Relaxed point defects in GeSbSe (C2/m)

Each is one defect in a periodic cell, named by the atoms that it adds and removes. Nearby atoms may have rearranged, and its site needn't be the most stable one. Unless it was free, the lattice is the bulk crystal's, which may come from another functional.

One Ge vacancy (Ge15Sb16Se16, charge -2), loosely relaxed in r2SCAN+rVV10:
47
Lattice="0.1642 8.2801 -7.0555 0.1642 -8.2801 -7.0555 -11.6335 0 -0.0674" pbc="T T T"
Sb -4.142 -0.06 -13.609
Sb -10.525 -1.198 -12.634
Ge -4.863 -2.146 -12.085
Ge -4.902 2.049 -12.118
Se -7.193 -2.213 -11.456
Se -1.151 -0.391 -11.506
Se -7.217 2.018 -11.447
Se -9.534 -0.267 -10.025
Se -3.942 -2.012 -9.873
Se -3.92 2.14 -9.925
Se -9.67 4.035 -9.878
Se -9.86 -4.406 -9.834
Ge -0.146 -0.114 -9.307
Ge -6.242 2.086 -9.253
Ge -6.273 -2.064 -9.241
Ge -0.526 -4.254 -9.107
Ge -0.324 4.167 -9.082
Sb -7.074 0.026 -7.761
Sb -1.04 1.966 -7.782
Sb -7.025 -4.121 -7.686
Sb -6.92 4.172 -7.692
Sb -1.06 -2.038 -7.65
Sb -1.168 -6.233 -7.458
Sb -1.206 6.182 -7.543
Sb -10.124 -5.911 -6.782
Sb -4.343 -4.162 -6.606
Sb -4.387 -0.038 -6.606
Sb -10.131 -1.95 -6.462
Sb -10.172 2.316 -6.506
Sb -4.273 4.051 -6.537
Ge -5.086 -2.101 -5.073
Ge -10.841 -4.082 -5.027
Ge -10.876 0.163 -4.961
Ge -5.115 1.994 -5.031
Ge -11.007 4.418 -4.974
Se -7.377 -2.135 -4.322
Se -7.425 1.969 -4.32
Se -1.653 4.036 -4.311
Se -1.507 -4.119 -4.233
Se -1.553 0.041 -4.23
Se -4.049 -2.014 -2.905
Se -4.141 2.06 -2.832
Se -9.964 -0.113 -2.74
Ge -6.338 -2.048 -2.16
Ge -6.441 2.068 -2.135
Ge -0.648 -0.032 -1.986
Sb -7.136 -0.021 -0.608

One Ge vacancy (Ge15Sb16Se16, charge -4), loosely relaxed in r2SCAN+rVV10:
47
Lattice="0.1642 8.2801 -7.0555 0.1642 -8.2801 -7.0555 -11.6335 0 -0.0674" pbc="T T T"
Sb -4.064 -0.051 -13.497
Ge -4.878 2.036 -12.041
Ge -4.719 -2.133 -11.916
Se -7.218 2.003 -11.608
Se -1.401 -0.066 -11.511
Se -7.094 -2.104 -11.398
Se -9.725 -4.259 -9.921
Se -9.556 0.019 -9.89
Se -9.74 4.211 -9.923
Se -4.123 2.155 -9.77
Se -3.987 -1.96 -9.578
Ge -0.224 -0.006 -9.509
Ge -6.514 2.131 -9.242
Ge -0.392 -4.172 -9.137
Ge -6.328 -2.032 -9.113
Ge -0.407 4.167 -9.146
Sb -1.066 -1.96 -7.778
Sb -1.144 1.968 -7.83
Sb -1.153 -6.224 -7.57
Sb -7.015 -4.1 -7.557
Sb -7.167 0.029 -7.632
Sb -7.016 4.24 -7.53
Sb -1.08 6.22 -7.507
Sb -4.339 -4.201 -6.563
Sb -10.13 -2.156 -6.596
Sb -4.433 -0.045 -6.646
Sb -10.214 2.129 -6.624
Sb -4.338 4.094 -6.577
Sb -10.227 -6.535 -6.422
Sb -10.132 6.482 -6.396
Ge -10.907 -4.314 -5.054
Ge -10.895 -0.012 -5.071
Ge -5.094 2.016 -5.06
Ge -4.987 -2.089 -4.969
Ge -10.895 4.291 -5.049
Se -7.404 2.07 -4.413
Se -1.582 -4.056 -4.283
Se -7.311 -2.12 -4.265
Se -1.569 -0.01 -4.275
Se -1.566 4.113 -4.276
Se -9.925 0.003 -2.853
Se -4.161 2.152 -2.829
Se -4.055 -2.04 -2.693
Ge -0.596 -0.01 -2.072
Ge -6.492 2.105 -2.136
Ge -6.359 -2.022 -2.035
Sb -7.051 0.036 -0.481

One Ge vacancy (Ge15Sb16Se16, charge -1, atomic moments summing to 0.5 μB), loosely relaxed in r2SCAN+rVV10:
47
Lattice="0.1642 8.2801 -7.0555 0.1642 -8.2801 -7.0555 -11.6335 0 -0.0674" pbc="T T T"
Sb -4.155 -0.048 -13.612
Sb -10.59 -1.187 -12.629
Ge -4.881 -2.128 -12.082
Ge -4.883 2.056 -12.113
Se -7.205 -2.228 -11.451
Se -1.207 -0.401 -11.492
Se -7.189 2.019 -11.438
Se -9.557 -0.174 -10.024
Se -9.773 -4.311 -9.89
Se -3.969 -2.002 -9.87
Se -3.907 2.103 -9.919
Se -9.666 4.138 -9.898
Ge -0.161 -0.046 -9.329
Ge -6.291 -2.064 -9.236
Ge -6.223 2.072 -9.243
Ge -0.428 -4.18 -9.099
Ge -0.321 4.202 -9.081
Sb -1.056 2.001 -7.775
Sb -7.015 -4.128 -7.678
Sb -1.085 -1.986 -7.697
Sb -7.066 0.028 -7.742
Sb -6.914 4.161 -7.703
Sb -1.231 6.23 -7.582
Sb -1.144 -6.204 -7.524
Sb -4.347 -4.147 -6.592
Sb -4.376 -0.023 -6.602
Sb -10.15 -6.187 -6.544
Sb -10.139 -1.995 -6.519
Sb -10.149 2.254 -6.521
Sb -4.285 4.064 -6.525
Ge -5.09 -2.084 -5.069
Ge -10.868 -4.117 -5.022
Ge -10.897 0.112 -4.992
Ge -5.112 2.003 -5.022
Ge -10.971 4.372 -4.981
Se -7.387 -2.115 -4.341
Se -7.419 1.963 -4.324
Se -1.524 -4.144 -4.217
Se -1.566 -0.016 -4.242
Se -1.61 3.971 -4.222
Se -4.066 -2.044 -2.896
Se -9.938 -0.089 -2.796
Se -4.143 2.034 -2.818
Ge -6.354 -2.051 -2.17
Ge -6.447 2.064 -2.134
Ge -0.613 -0.011 -2.022
Sb -7.139 -0.022 -0.617

One Sb vacancy (Ge16Sb15Se16, charge +1), relaxed in r2SCAN+rVV10:
47
Lattice="0.1642 8.2801 -7.0555 0.1642 -8.2801 -7.0555 -11.6335 0 -0.0674" pbc="T T T"
Sb -4.187 0.013 -13.51
Ge -10.709 -0.019 -12.009
Ge -4.959 -2.017 -11.917
Ge -4.963 2.056 -11.924
Se -1.401 -0.011 -11.326
Se -7.176 -1.89 -11.016
Se -7.172 1.94 -10.997
Se -9.752 -4.122 -9.879
Se -9.771 4.129 -9.864
Se -3.798 -2.239 -9.83
Se -9.777 0 -9.795
Se -3.782 2.175 -9.841
Ge -0.427 -4.13 -9.156
Ge -0.468 0.008 -9.12
Ge -0.446 4.156 -9.146
Ge -6.014 -2.056 -8.916
Ge -5.988 2.041 -8.902
Sb -1.138 -6.216 -7.645
Sb -6.95 -4.256 -7.634
Sb -1.189 -2.077 -7.605
Sb -1.189 2.096 -7.6
Sb -6.948 4.246 -7.641
Sb -1.143 6.251 -7.631
Sb -4.752 0.016 -7.123
Sb -10.146 -2.099 -6.589
Sb -10.143 2.04 -6.596
Sb -10.15 -6.239 -6.511
Sb -4.344 -4.242 -6.495
Sb -4.344 4.269 -6.496
Sb -10.147 6.199 -6.514
Ge -5.221 -2.008 -5.214
Ge -5.188 2.046 -5.21
Ge -10.894 -0.024 -5.075
Ge -10.875 -4.139 -5.014
Ge -10.862 4.096 -5.026
Se -7.472 -2.079 -4.373
Se -7.443 2.142 -4.384
Se -1.554 -4.092 -4.295
Se -1.572 -0.008 -4.34
Se -1.541 4.071 -4.3
Se -4.11 -1.973 -3.071
Se -4.089 1.93 -3.069
Se -9.904 0.002 -2.893
Ge -6.356 -2.057 -2.254
Ge -6.341 2.047 -2.259
Ge -0.575 0.009 -2.151
Sb -7.115 0.007 -0.649

One Sb vacancy (Ge16Sb15Se16, charge -1), relaxed in r2SCAN+rVV10:
47
Lattice="0.1642 8.2801 -7.0555 0.1642 -8.2801 -7.0555 -11.6335 0 -0.0674" pbc="T T T"
Sb -4.258 0.031 -13.593
Ge -5.024 -2.022 -12.049
Ge -10.618 -0.028 -12.028
Ge -5.038 2.071 -12.016
Se -7.299 -2.024 -11.35
Se -1.328 -0.009 -11.393
Se -7.271 2.061 -11.224
Se -9.728 -4.163 -9.884
Se -4.036 -1.961 -9.874
Se -3.965 1.837 -9.877
Se -9.738 4.214 -9.861
Se -9.753 0.009 -9.787
Ge -0.464 0.008 -9.153
Ge -0.404 -4.175 -9.128
Ge -6.322 -1.495 -9.145
Ge -0.421 4.196 -9.123
Ge -6.195 1.399 -9.014
Sb -6.966 -3.918 -7.709
Sb -1.228 -2.081 -7.652
Sb -6.915 3.895 -7.742
Sb -1.23 2.1 -7.644
Sb -1.111 6.253 -7.554
Sb -1.071 -6.218 -7.53
Sb -10.215 -2.054 -6.567
Sb -4.202 0.066 -6.607
Sb -10.205 2 -6.573
Sb -10.032 -6.214 -6.481
Sb -4.367 -4.172 -6.535
Sb -4.35 4.199 -6.545
Sb -10.071 6.16 -6.524
Ge -5.039 -1.977 -5.136
Ge -4.999 2.059 -5.073
Ge -10.862 -4.135 -5.002
Ge -10.994 -0.018 -5.021
Ge -10.86 4.09 -5.021
Se -7.355 -2.055 -4.434
Se -7.33 2.106 -4.426
Se -1.543 -4.064 -4.273
Se -1.534 4.044 -4.273
Se -1.633 0.008 -4.154
Se -4.08 -2.138 -2.902
Se -9.884 0.018 -2.892
Se -4.076 2.114 -2.833
Ge -6.389 -2.227 -2.237
Ge -6.401 2.2 -2.208
Ge -0.522 0.017 -2.024
Sb -7.152 -0.014 -0.738

One Sb vacancy (Ge16Sb15Se16, charge -3), loosely relaxed in r2SCAN+rVV10:
47
Lattice="0.1642 8.2801 -7.0555 0.1642 -8.2801 -7.0555 -11.6335 0 -0.0674" pbc="T T T"
Sb -4.286 -0.012 -13.53
Ge -4.943 -2.154 -12.01
Ge -10.664 -0.005 -12.044
Ge -5.082 2.012 -11.932
Se -1.381 0.01 -11.391
Se -7.207 -2.208 -11.313
Se -7.368 1.941 -11.31
Se -9.701 -4.209 -9.88
Se -9.729 4.138 -9.887
Se -3.897 -2.132 -9.824
Se -9.787 -0.041 -9.795
Se -4.195 1.798 -9.7
Ge -0.396 -4.186 -9.15
Ge -0.499 -0.02 -9.156
Ge -6.141 -1.421 -9.092
Ge -0.399 4.168 -9.098
Ge -6.542 1.413 -8.949
Sb -6.908 -3.791 -7.707
Sb -1.272 -2.102 -7.655
Sb -1.111 -6.24 -7.582
Sb -1.211 2.071 -7.616
Sb -6.963 4.342 -7.619
Sb -1.072 6.245 -7.536
Sb -4.262 -0.059 -6.702
Sb -10.214 -2.057 -6.6
Sb -10.147 2.013 -6.606
Sb -4.348 4.193 -6.62
Sb -10.071 -6.203 -6.508
Sb -4.386 -4.23 -6.451
Sb -9.993 6.215 -6.524
Ge -5.003 2.008 -5.187
Ge -4.988 -2.021 -5.091
Ge -10.952 -0.01 -5.06
Ge -10.891 -4.127 -5.017
Ge -10.784 4.116 -5.042
Se -7.314 2.022 -4.452
Se -7.317 -2.066 -4.45
Se -1.471 4.105 -4.324
Se -1.563 -4.065 -4.232
Se -1.599 0.011 -4.207
Se -9.871 -0.035 -2.911
Se -4.069 2.112 -2.945
Se -4.075 -2.071 -2.828
Ge -6.398 -1.989 -2.2
Ge -6.373 2.342 -2.243
Ge -0.518 -0.011 -2.055
Sb -7.121 0.183 -0.771

One Sb vacancy (Ge16Sb15Se16, charge -2, atomic moments summing to 0.6 μB), loosely relaxed in r2SCAN+rVV10:
47
Lattice="0.1642 8.2801 -7.0555 0.1642 -8.2801 -7.0555 -11.6335 0 -0.0674" pbc="T T T"
Sb -4.261 0.008 -13.564
Ge -5.008 -2.058 -12.022
Ge -10.629 -0.01 -12.037
Ge -5.017 2.082 -12.008
Se -7.299 -2.065 -11.402
Se -1.341 0.014 -11.39
Se -7.268 2.087 -11.279
Se -9.719 -4.157 -9.892
Se -3.968 1.955 -9.854
Se -9.74 4.209 -9.863
Se -4.072 -1.938 -9.825
Se -9.752 0.001 -9.794
Ge -0.462 0.005 -9.156
Ge -0.396 -4.174 -9.127
Ge -6.404 -1.528 -9.121
Ge -0.425 4.189 -9.122
Ge -6.225 1.451 -9.01
Sb -6.962 -4.025 -7.693
Sb -1.249 -2.078 -7.657
Sb -6.913 3.97 -7.71
Sb -1.226 2.089 -7.636
Sb -1.124 6.246 -7.552
Sb -1.055 -6.221 -7.527
Sb -10.223 -2.047 -6.578
Sb -4.219 0.038 -6.628
Sb -10.189 2.006 -6.573
Sb -10.002 -6.205 -6.486
Sb -4.367 -4.188 -6.549
Sb -4.345 4.188 -6.526
Sb -10.074 6.178 -6.529
Ge -5.021 -2 -5.143
Ge -4.978 2.031 -5.076
Ge -10.855 -4.131 -5.007
Ge -10.995 -0.011 -5.028
Ge -10.849 4.101 -5.029
Se -7.342 -2.036 -4.451
Se -7.312 2.086 -4.43
Se -1.536 -4.082 -4.278
Se -1.523 4.05 -4.278
Se -1.633 0.01 -4.153
Se -4.084 -2.114 -2.901
Se -9.886 0.002 -2.897
Se -4.073 2.119 -2.824
Ge -6.397 -2.199 -2.234
Ge -6.402 2.158 -2.201
Ge -0.523 0.009 -2.02
Sb -7.14 -0.025 -0.748

One Se vacancy (Ge16Sb16Se15, charge -2), loosely relaxed in r2SCAN+rVV10:
47
Lattice="0.1642 8.2801 -7.0555 0.1642 -8.2801 -7.0555 -11.6335 0 -0.0674" pbc="T T T"
Sb -4.115 -0.014 -13.556
Ge -4.907 2.048 -12.082
Ge -4.867 -2.104 -12.048
Ge -10.482 -0.118 -11.829
Se -1.314 -0.089 -11.498
Se -7.196 -2.074 -11.389
Se -7.211 2.105 -11.369
Se -9.753 -4.001 -9.903
Se -3.908 2.056 -9.898
Se -9.806 4.084 -9.877
Se -3.919 -2.098 -9.842
Ge -0.03 0.137 -9.412
Ge -6.237 -2.076 -9.185
Ge -6.206 2.112 -9.187
Ge -0.526 4.2 -9.178
Ge -0.445 -4.014 -9.144
Sb -1.066 -1.803 -7.783
Sb -7 0.034 -7.712
Sb -1.164 2.017 -7.749
Sb -1.145 -6.071 -7.554
Sb -7.013 -4.135 -7.635
Sb -6.955 4.151 -7.625
Sb -1.164 6.274 -7.544
Sb -10.171 6.14 -6.635
Sb -10.153 -6.333 -6.528
Sb -4.341 -4.151 -6.539
Sb -10.198 -2.143 -6.516
Sb -4.371 -0.027 -6.531
Sb -10.251 2.027 -6.527
Sb -4.294 4.071 -6.511
Ge -10.922 4.141 -5.052
Ge -10.914 -4.273 -5.047
Ge -5.104 -2.096 -4.994
Ge -10.932 -0.06 -4.991
Ge -5.104 2.031 -4.994
Se -1.607 -4.272 -4.395
Se -7.408 -2.067 -4.273
Se -7.408 2.05 -4.31
Se -1.6 4.134 -4.298
Se -1.607 -0.064 -4.241
Se -4.104 -2.07 -2.807
Se -9.965 0.039 -2.781
Se -4.118 2.058 -2.803
Ge -6.403 -2.049 -2.093
Ge -6.427 2.08 -2.11
Ge -0.649 0.091 -2.02
Sb -7.127 0.021 -0.569

One Se vacancy (Ge16Sb16Se15, charge -4), loosely relaxed in r2SCAN+rVV10:
47
Lattice="0.1642 8.2801 -7.0555 0.1642 -8.2801 -7.0555 -11.6335 0 -0.0674" pbc="T T T"
Sb -4.125 -0.102 -13.653
Ge -4.893 -2.137 -12.1
Ge -4.772 2.004 -12.029
Ge -10.374 -0.054 -11.862
Se -7.217 -2.142 -11.526
Se -1.2 -0.043 -11.459
Se -7.129 2.003 -11.402
Se -9.784 -3.968 -9.902
Se -9.797 4.06 -9.887
Se -4.002 -1.988 -9.846
Se -3.931 2.143 -9.728
Ge 0.068 0.039 -9.355
Ge -6.342 -2.019 -9.231
Ge -6.253 2.147 -9.151
Ge -0.516 4.115 -9.16
Ge -0.49 -4.048 -9.144
Sb -1.147 -1.853 -7.755
Sb -1.14 1.92 -7.74
Sb -1.139 -6.137 -7.552
Sb -6.979 -4.063 -7.574
Sb -7.021 0.062 -7.625
Sb -6.986 4.203 -7.571
Sb -1.185 6.197 -7.547
Sb -10.157 6.167 -6.655
Sb -10.126 -6.25 -6.608
Sb -4.322 -4.157 -6.589
Sb -4.387 -0.105 -6.611
Sb -4.324 4.078 -6.585
Sb -10.246 -2.115 -6.524
Sb -10.228 2.075 -6.51
Ge -10.918 -4.251 -5.053
Ge -10.939 4.198 -5.052
Ge -5.084 -2.134 -5.021
Ge -10.944 -0.021 -4.997
Ge -4.977 1.996 -4.953
Se -1.612 -4.281 -4.365
Se -7.403 -2.143 -4.446
Se -7.326 2.004 -4.325
Se -1.625 4.19 -4.319
Se -1.618 -0.013 -4.228
Se -4.185 -2.001 -2.76
Se -9.967 -0.004 -2.79
Se -4.121 2.133 -2.652
Ge -6.527 -2.011 -2.148
Ge -6.444 2.128 -2.069
Ge -0.648 0.02 -2.008
Sb -7.122 0.055 -0.491

One Se vacancy (Ge16Sb16Se15, charge -1, atomic moments summing to 0.5 μB), loosely relaxed in r2SCAN+rVV10:
47
Lattice="0.1642 8.2801 -7.0555 0.1642 -8.2801 -7.0555 -11.6335 0 -0.0674" pbc="T T T"
Sb -4.151 -0.009 -13.568
Ge -4.9 2.069 -12.066
Ge -4.864 -2.096 -12.048
Ge -10.695 -0.047 -11.857
Se -1.497 -0.057 -11.51
Se -7.187 -2.116 -11.389
Se -7.207 2.125 -11.368
Se -9.739 -4.073 -9.91
Se -3.909 2.069 -9.882
Se -9.754 4.095 -9.901
Se -3.915 -2.106 -9.844
Ge -0.138 0.073 -9.478
Ge -6.231 -2.094 -9.189
Ge -6.211 2.095 -9.183
Ge -0.447 4.178 -9.167
Ge -0.418 -4.074 -9.138
Sb -1.034 -1.855 -7.794
Sb -1.096 1.99 -7.789
Sb -6.994 0.008 -7.711
Sb -1.159 -6.122 -7.569
Sb -6.997 -4.148 -7.644
Sb -6.956 4.147 -7.629
Sb -1.165 6.234 -7.572
Sb -10.18 -6.305 -6.489
Sb -4.339 -4.13 -6.529
Sb -10.138 -2.071 -6.531
Sb -4.354 -0.021 -6.525
Sb -10.179 2.033 -6.548
Sb -4.299 4.089 -6.513
Sb -10.188 6.217 -6.517
Ge -10.898 -4.183 -5.05
Ge -5.1 -2.077 -4.985
Ge -10.924 -0.019 -4.994
Ge -5.087 2.042 -4.985
Ge -10.919 4.121 -5.045
Se -1.581 -4.167 -4.332
Se -7.402 -2.049 -4.277
Se -7.396 2.04 -4.308
Se -1.585 4.093 -4.275
Se -1.599 -0.051 -4.246
Se -4.096 -2.078 -2.803
Se -9.956 0.028 -2.787
Se -4.111 2.046 -2.792
Ge -6.4 -2.059 -2.098
Ge -6.423 2.054 -2.112
Ge -0.634 0.054 -2.038
Sb -7.154 0.001 -0.574

One interstitial Ge atom (Ge17Sb16Se16, charge +2), relaxed in r2SCAN+rVV10:
49
Lattice="0.1642 8.2801 -7.0555 0.1642 -8.2801 -7.0555 -11.6335 0 -0.0674" pbc="T T T"
Sb -4.151 -0.013 -13.549
Ge -10.78 -0.002 -12.145
Ge -4.891 -2.1 -12.047
Ge -4.934 2.042 -12.035
Se -7.236 -2.112 -11.482
Se -7.249 2.092 -11.403
Se -1.444 0.021 -11.331
Se -9.724 -4.123 -9.991
Se -9.751 0.08 -9.976
Se -9.718 4.132 -9.859
Se -3.984 -2.035 -9.829
Se -3.972 2.151 -9.844
Ge -6.32 -2.055 -9.266
Ge -0.374 -4.266 -9.227
Ge -0.395 0.101 -9.198
Ge -6.291 2.143 -9.206
Ge -0.402 4.13 -9.143
Sb -7.091 -4.149 -7.79
Sb -7.101 0.032 -7.78
Sb -0.804 -2.093 -7.708
Sb -1.244 6.21 -7.698
Sb -1.201 -6.216 -7.643
Sb -1.192 2.068 -7.614
Sb -6.983 4.149 -7.582
Sb -10.138 -6.261 -6.64
Sb -10.127 2.124 -6.63
Sb -10.21 6.235 -6.629
Sb -4.519 -4.127 -6.517
Sb -9.879 -2.073 -6.484
Sb -4.515 -0.09 -6.546
Sb -4.327 4.101 -6.518
Ge -2.441 -2.105 -5.444
Ge -10.704 -4.181 -5.053
Ge -10.705 0.05 -5.05
Ge -10.917 4.183 -5.106
Ge -5.411 -2.095 -4.994
Ge -5.081 2.031 -5.015
Se -1.451 -4.285 -4.382
Se -1.452 0.13 -4.387
Se -7.388 1.941 -4.359
Se -1.583 4.163 -4.303
Se -7.636 -2.122 -4.123
Se -4.226 -2.013 -2.89
Se -9.884 0.054 -2.8
Se -4.1 2.087 -2.831
Ge -6.41 2.035 -2.171
Ge -0.57 -0.007 -2.101
Ge -6.472 -2.046 -2.022
Sb -7.125 0.053 -0.534

One interstitial Ge atom (Ge17Sb16Se16, charge -2), relaxed in r2SCAN+rVV10:
49
Lattice="0.1642 8.2801 -7.0555 0.1642 -8.2801 -7.0555 -11.6335 0 -0.0674" pbc="T T T"
Sb -4.335 -0.026 -13.416
Ge -10.297 -0.059 -12.503
Ge -4.978 -2.17 -11.958
Ge -4.836 2.182 -11.938
Se -7.306 -2.635 -11.47
Se -0.908 -0.054 -11.516
Ge -8.082 -0.056 -11.288
Se -7.118 2.66 -11.274
Se -9.866 -3.95 -9.96
Se -9.83 4.205 -10.015
Se -4.084 -2.076 -9.74
Se -3.924 2.04 -9.705
Se -9.469 0.136 -9.25
Ge -0.225 0.052 -9.253
Ge -0.517 4.156 -9.288
Ge -0.553 -4.045 -9.24
Ge -6.44 -2.077 -9.038
Ge -6.238 2.101 -9
Sb -1.274 6.227 -7.778
Sb -1.216 -6.154 -7.732
Sb -1.213 -1.934 -7.732
Sb -1.128 2.07 -7.721
Sb -7.005 -4.181 -7.452
Sb -6.994 4.181 -7.504
Sb -6.963 0.055 -7.337
Sb -10.139 -6.145 -6.9
Sb -10.219 6.044 -6.927
Sb -10.216 -2.141 -6.654
Sb -4.318 -4.114 -6.556
Sb -10.143 2.077 -6.567
Sb -4.244 0.027 -6.545
Sb -4.343 4.126 -6.477
Ge -10.936 -4.24 -5.169
Ge -10.925 -0.041 -5.132
Ge -10.956 4.172 -5.125
Ge -5.034 -2.023 -5.008
Ge -4.968 2.026 -4.881
Se -7.37 -1.914 -4.469
Se -1.621 -4.29 -4.434
Se -1.61 -0.054 -4.374
Se -1.646 4.134 -4.391
Se -7.323 1.965 -4.318
Se -9.958 0.034 -2.922
Se -4.19 -2.079 -2.737
Se -4.136 2.046 -2.57
Ge -6.538 -2.074 -2.153
Ge -0.645 0.039 -2.187
Ge -6.474 2.105 -2.043
Sb -7.195 0.008 -0.542

One interstitial Ge atom (Ge17Sb16Se16, charge -4), loosely relaxed in r2SCAN+rVV10:
49
Lattice="0.1642 8.2801 -7.0555 0.1642 -8.2801 -7.0555 -11.6335 0 -0.0674" pbc="T T T"
Sb -4.158 0.023 -13.674
Ge -10.68 0.048 -12.229
Ge -4.746 -2.092 -12.06
Ge -4.907 2.055 -12.113
Se -7.125 -2.093 -11.529
Se -1.381 0.07 -11.515
Se -7.231 2.061 -11.539
Se -9.793 -4.265 -9.983
Se -9.79 0.082 -9.963
Se -3.999 2.096 -9.855
Se -3.962 -2.04 -9.736
Se -9.828 4.107 -9.561
Ge -0.468 -4.323 -9.194
Ge -6.32 -2.029 -9.243
Ge -0.479 0.146 -9.243
Ge -6.344 2.154 -9.242
Ge -0.563 4.164 -9.082
Sb -7.1 -4.119 -7.73
Sb -0.651 -2.069 -7.685
Sb -7.116 0.062 -7.731
Sb -1.266 2.084 -7.574
Sb -1.253 -6.276 -7.503
Sb -6.998 4.095 -7.478
Sb -1.283 6.184 -7.518
Sb -10.181 -6.151 -6.74
Sb -4.477 -4.188 -6.666
Sb -4.498 0.007 -6.658
Sb -10.225 2.042 -6.74
Sb -10.228 6.234 -6.748
Sb -4.305 4.061 -6.609
Sb -9.829 -2.052 -6.389
Ge -2.359 -2.087 -5.541
Ge -10.881 4.138 -5.17
Ge -5.238 -2.091 -5.014
Ge -5.074 2.044 -5.043
Ge -10.552 -4.18 -4.938
Ge -10.596 0.062 -4.932
Se -1.368 -4.166 -4.532
Se -1.395 -0.011 -4.47
Se -7.402 2.071 -4.475
Se -1.556 4.142 -4.388
Se -7.544 -2.072 -4.171
Se -4.237 -2.053 -2.785
Se -4.171 2.086 -2.781
Se -9.999 -0.039 -2.516
Ge -6.514 2.051 -2.18
Ge -6.523 -2.048 -1.97
Ge -0.726 -0.057 -1.994
Sb -7.179 0.1 -0.447

One interstitial Sb atom (Ge16Sb17Se16, charge +1), relaxed in r2SCAN+rVV10:
49
Lattice="0.1642 8.2801 -7.0555 0.1642 -8.2801 -7.0555 -11.6335 0 -0.0674" pbc="T T T"
Sb -4.338 0.013 -13.341
Ge -10.454 -0.046 -12.582
Ge -4.944 -2.157 -11.918
Ge -4.929 2.199 -11.925
Se -0.987 -0.091 -11.492
Sb -8.123 -0.006 -11.283
Se -7.246 -2.695 -11.208
Se -7.206 2.755 -11.211
Se -9.901 -4.046 -9.901
Se -9.882 4.156 -9.929
Se -3.948 2.055 -9.751
Se -3.955 -2.121 -9.743
Ge -0.595 -4.077 -9.203
Ge -0.326 0.035 -9.222
Se -9.553 0.141 -9.158
Ge -0.577 4.138 -9.233
Ge -6.243 -2.18 -8.995
Ge -6.237 2.14 -9.011
Sb -1.294 -6.158 -7.686
Sb -1.185 -1.971 -7.672
Sb -1.181 2.056 -7.674
Sb -1.3 6.207 -7.706
Sb -6.965 -0.013 -7.559
Sb -6.995 -4.227 -7.492
Sb -7.005 4.193 -7.518
Sb -10.215 -6.095 -6.866
Sb -10.227 6.019 -6.898
Sb -10.204 -2.105 -6.537
Sb -4.269 0.018 -6.501
Sb -10.217 2.06 -6.482
Sb -4.311 -4.102 -6.444
Sb -4.33 4.13 -6.437
Ge -10.971 -4.214 -5.09
Ge -10.99 4.182 -5.068
Ge -5.1 -2.003 -4.959
Ge -10.974 -0.037 -5.025
Ge -5.105 2.037 -4.948
Se -1.657 -4.28 -4.385
Se -1.678 4.183 -4.358
Se -7.409 -1.876 -4.266
Se -1.664 -0.073 -4.31
Se -7.415 1.983 -4.25
Se -4.139 -2.081 -2.757
Se -10.015 0.018 -2.815
Se -4.137 2.011 -2.748
Ge -6.44 -2.089 -2.079
Ge -0.711 0.026 -2.12
Ge -6.437 2.046 -2.063
Sb -7.205 -0.022 -0.558

One interstitial Sb atom (Ge16Sb17Se16, charge +3), loosely relaxed in r2SCAN+rVV10:
49
Lattice="0.1642 8.2801 -7.0555 0.1642 -8.2801 -7.0555 -11.6335 0 -0.0674" pbc="T T T"
Sb -4.126 -0.004 -13.534
Ge -10.749 -0.009 -12.151
Ge -4.856 -2.101 -12.044
Ge -4.918 2.02 -11.99
Se -7.209 -2.109 -11.506
Se -7.24 2.111 -11.394
Se -1.416 0.03 -11.335
Se -9.698 -4.165 -9.989
Se -9.718 0.131 -9.984
Se -3.961 -2.048 -9.822
Se -3.969 2.151 -9.803
Se -9.704 4.117 -9.802
Ge -6.301 -2.057 -9.291
Ge -0.35 -4.335 -9.246
Ge -0.362 0.17 -9.217
Ge -6.295 2.161 -9.191
Ge -0.39 4.125 -9.094
Sb -7.111 -4.14 -7.825
Sb -0.621 -2.092 -7.785
Sb -7.127 0.021 -7.819
Sb -1.248 6.209 -7.671
Sb -1.201 -6.205 -7.595
Sb -1.183 2.057 -7.569
Sb -6.986 4.131 -7.525
Sb -10.117 -6.259 -6.641
Sb -10.097 2.117 -6.624
Sb -10.19 6.23 -6.63
Sb -4.587 -4.116 -6.463
Sb -4.587 -0.083 -6.501
Sb -4.306 4.096 -6.516
Sb -9.79 -2.073 -6.375
Sb -2.417 -2.094 -5.538
Ge -10.887 4.182 -5.109
Ge -10.662 -4.212 -5.006
Ge -10.661 0.077 -4.997
Ge -5.07 2.066 -4.975
Ge -5.505 -2.082 -4.936
Se -1.412 -4.385 -4.342
Se -1.415 0.227 -4.345
Se -7.379 1.936 -4.348
Se -1.557 4.167 -4.309
Se -7.698 -2.101 -4.029
Se -4.263 -2.016 -2.86
Se -4.098 2.08 -2.793
Se -9.875 0.05 -2.734
Ge -6.413 2.01 -2.154
Ge -0.563 0 -2.047
Ge -6.487 -2.051 -1.941
Sb -7.117 0.065 -0.474
